Relaxed crystal structures

NbPdZn2 (P4/nmm), relaxed in r2SCAN:
{"group": "P4/nmm", "origin": 2, "cell": {"a": 2.832, "c": 15.061}, "sites": [["Nb", "2c", 0.25, 0.25, 0.0787], ["Pd", "2c", 0.25, 0.25, 0.3267], ["Zn", "2c", 0.25, 0.25, 0.5611], ["Zn", "2c", 0.25, 0.25, 0.7874]]}

NbPdZn2 (Fm-3m), relaxed in r2SCAN:
{"group": "Fm-3m", "cell": {"a": 6.202}, "sites": [["Nb", "4a", 0, 0, 0], ["Pd", "4b", 0.5, 0.5, 0.5], ["Zn", "8c", 0.25, 0.25, 0.25]]}

NbPdZn2 (P4/mmm), relaxed in r2SCAN:
{"group": "P4/mmm", "cell": {"a": 3.919, "c": 3.983}, "sites": [["Nb", "1a", 0, 0, 0], ["Pd", "1c", 0.5, 0.5, 0], ["Zn", "2e", 0, 0.5, 0.5]]}

NbPdZn2 (P4mm), relaxed in r2SCAN:
{"group": "P4mm", "cell": {"a": 3.959, "c": 76.616}, "sites": [["Nb", "1a", 0, 0, 0], ["Nb", "1b", 0.5, 0.5, -0.0002], ["Nb", "2c", 0.5, 0, 0.0311], ["Nb", "1a", 0, 0, 0.0625], ["Nb", "1b", 0.5, 0.5, 0.0627], ["Nb", "2c", 0.5, 0, 0.0943], ["Nb", "1a", 0, 0, 0.1257], ["Nb", "1b", 0.5, 0.5, 0.1259], ["Nb", "2c", 0.5, 0, 0.1574], ["Nb", "1a", 0, 0, 0.1894], ["Nb", "1b", 0.5, 0.5, 0.1881], ["Zn", "2c", 0.5, 0, 0.2156], ["Nb", "1a", 0, 0, 0.2407], ["Zn", "1b", 0.5, 0.5, 0.2402], ["Zn", "2c", 0.5, 0, 0.2657], ["Nb", "1a", 0, 0, 0.2908], ["Zn", "1b", 0.5, 0.5, 0.2909], ["Zn", "2c", 0.5, 0, 0.3159], ["Nb", "1a", 0, 0, 0.341], ["Zn", "1b", 0.5, 0.5, 0.341], ["Zn", "2c", 0.5, 0, 0.3661], ["Nb", "1a", 0, 0, 0.3912], ["Zn", "1b", 0.5, 0.5, 0.3912], ["Zn", "2c", 0.5, 0, 0.4164], ["Nb", "1a", 0, 0, 0.4415], ["Zn", "1b", 0.5, 0.5, 0.4414], ["Zn", "2c", 0.5, 0, 0.4665], ["Nb", "1a", 0, 0, 0.4915], ["Zn", "1b", 0.5, 0.5, 0.492], ["Zn", "2c", 0.5, 0, 0.5168], ["Pd", "1a", 0, 0, 0.5389], ["Pd", "1b", 0.5, 0.5, 0.5406], ["Zn", "2c", 0.5, 0, 0.5624], ["Pd", "1a", 0, 0, 0.5851], ["Pd", "1b", 0.5, 0.5, 0.5854], ["Zn", "2c", 0.5, 0, 0.608], ["Pd", "1a", 0, 0, 0.6308], ["Pd", "1b", 0.5, 0.5, 0.6309], ["Zn", "2c", 0.5, 0, 0.6536], ["Pd", "1a", 0, 0, 0.6764], ["Pd", "1b", 0.5, 0.5, 0.6765], ["Zn", "2c", 0.5, 0, 0.6992], ["Pd", "1a", 0, 0, 0.722], ["Pd", "1b", 0.5, 0.5, 0.7221], ["Zn", "2c", 0.5, 0, 0.7449], ["Pd", "1a", 0, 0, 0.7677], ["Pd", "1b", 0.5, 0.5, 0.7677], ["Zn", "2c", 0.5, 0, 0.7905], ["Pd", "1a", 0, 0, 0.8133], ["Pd", "1b", 0.5, 0.5, 0.8133], ["Zn", "2c", 0.5, 0, 0.8361], ["Pd", "1a", 0, 0, 0.859], ["Pd", "1b", 0.5, 0.5, 0.859], ["Zn", "2c", 0.5, 0, 0.8818], ["Pd", "1a", 0, 0, 0.9045], ["Pd", "1b", 0.5, 0.5, 0.9046], ["Zn", "2c", 0.5, 0, 0.9273], ["Pd", "1a", 0, 0, 0.9499], ["Pd", "1b", 0.5, 0.5, 0.9499], ["Zn", "2c", 0.5, 0, 0.9728]]}

NbPdZn2 (C2/m), relaxed in r2SCAN:
{"group": "C2/m", "cell": {"a": 8.916, "b": 5.348, "c": 40.352, "beta": 92.67}, "sites": [["Nb", "4i", 0.3333, 0, 0.0009], ["Nb", "4i", 0.0063, 0, 0.03], ["Zn", "4i", 0.5163, 0, 0.06], ["Zn", "8j", 0.2612, 0.2558, 0.0603], ["Nb", "4i", 0.0203, 0, 0.0985], ["Zn", "4i", 0.3577, 0, 0.11], ["Nb", "4i", 0.695, 0, 0.1228], ["Zn", "4i", 0.1981, 0, 0.1599], ["Zn", "8j", 0.9527, 0.2449, 0.1598], ["Nb", "4i", 0.7072, 0, 0.1899], ["Nb", "4i", 0.0476, 0, 0.2209], ["Nb", "4i", 0.3786, 0, 0.219], ["Nb", "4i", 0.7088, 0, 0.2497], ["Zn", "4i", 0.2295, 0, 0.2788], ["Zn", "8j", 0.9686, 0.2399, 0.277], ["Zn", "4i", 0.0975, 0, 0.3337], ["Pd", "4i", 0.6066, 0, 0.3212], ["Pd", "8j", 0.3518, 0.2474, 0.3343], ["Pd", "8j", 0.1337, 0.2523, 0.3883], ["Zn", "4i", 0.385, 0, 0.3891], ["Zn", "4i", 0.8847, 0, 0.3893], ["Pd", "8j", 0.9422, 0.2503, 0.4447], ["Zn", "4i", 0.1918, 0, 0.4436], ["Zn", "4i", 0.6921, 0, 0.4441], ["Pd", "4f", 0.25, 0.25, 0.5], ["Zn", "2c", 0, 0, 0.5], ["Zn", "2d", 0, 0.5, 0.5]]}

NbPdZn2 (P4/mmm), relaxed in r2SCAN:
{"group": "P4/mmm", "cell": {"a": 2.913, "c": 7.033}, "sites": [["Nb", "1a", 0, 0, 0], ["Pd", "1b", 0, 0, 0.5], ["Zn", "2h", 0.5, 0.5, 0.2701]]}

NbPdZn2 (P4/mmm), relaxed in r2SCAN:
{"group": "P4/mmm", "cell": {"a": 2.85, "c": 146.751}, "sites": [["Zn", "1c", 0.5, 0.5, 0], ["Nb", "2g", 0, 0, 0.0134], ["Zn", "2h", 0.5, 0.5, 0.0268], ["Nb", "2g", 0, 0, 0.0402], ["Zn", "2h", 0.5, 0.5, 0.0536], ["Nb", "2g", 0, 0, 0.067], ["Zn", "2h", 0.5, 0.5, 0.0804], ["Nb", "2g", 0, 0, 0.0938], ["Zn", "2h", 0.5, 0.5, 0.1072], ["Nb", "2g", 0, 0, 0.1206], ["Zn", "2h", 0.5, 0.5, 0.134], ["Nb", "2g", 0, 0, 0.1474], ["Zn", "2h", 0.5, 0.5, 0.1608], ["Nb", "2g", 0, 0, 0.1742], ["Zn", "2h", 0.5, 0.5, 0.1877], ["Nb", "2g", 0, 0, 0.2011], ["Zn", "2h", 0.5, 0.5, 0.2145], ["Nb", "2g", 0, 0, 0.2279], ["Zn", "2h", 0.5, 0.5, 0.2412], ["Nb", "2g", 0, 0, 0.2546], ["Zn", "2h", 0.5, 0.5, 0.2681], ["Pd", "2g", 0, 0, 0.2797], ["Zn", "2h", 0.5, 0.5, 0.2912], ["Pd", "2g", 0, 0, 0.3028], ["Zn", "2h", 0.5, 0.5, 0.3143], ["Pd", "2g", 0, 0, 0.3259], ["Zn", "2h", 0.5, 0.5, 0.3375], ["Pd", "2g", 0, 0, 0.3491], ["Zn", "2h", 0.5, 0.5, 0.3608], ["Pd", "2g", 0, 0, 0.3724], ["Zn", "2h", 0.5, 0.5, 0.384], ["Pd", "2g", 0, 0, 0.3956], ["Zn", "2h", 0.5, 0.5, 0.4072], ["Pd", "2g", 0, 0, 0.4188], ["Zn", "2h", 0.5, 0.5, 0.4304], ["Pd", "2g", 0, 0, 0.442], ["Zn", "2h", 0.5, 0.5, 0.4536], ["Pd", "2g", 0, 0, 0.4652], ["Zn", "2h", 0.5, 0.5, 0.4768], ["Pd", "2g", 0, 0, 0.4884], ["Zn", "1d", 0.5, 0.5, 0.5]]}

NbPdZn2 (P4/mmm), relaxed in r2SCAN:
{"group": "P4/mmm", "cell": {"a": 2.853, "c": 58.607}, "sites": [["Nb", "2g", 0, 0, 0.0335], ["Nb", "2g", 0, 0, 0.1006], ["Nb", "2g", 0, 0, 0.1676], ["Nb", "2g", 0, 0, 0.2345], ["Pd", "2g", 0, 0, 0.2975], ["Pd", "2g", 0, 0, 0.3551], ["Pd", "2g", 0, 0, 0.4129], ["Pd", "2g", 0, 0, 0.471], ["Zn", "1c", 0.5, 0.5, 0], ["Zn", "1d", 0.5, 0.5, 0.5], ["Zn", "2h", 0.5, 0.5, 0.0671], ["Zn", "2h", 0.5, 0.5, 0.1341], ["Zn", "2h", 0.5, 0.5, 0.2011], ["Zn", "2h", 0.5, 0.5, 0.2684], ["Zn", "2h", 0.5, 0.5, 0.3261], ["Zn", "2h", 0.5, 0.5, 0.384], ["Zn", "2h", 0.5, 0.5, 0.4419]]}
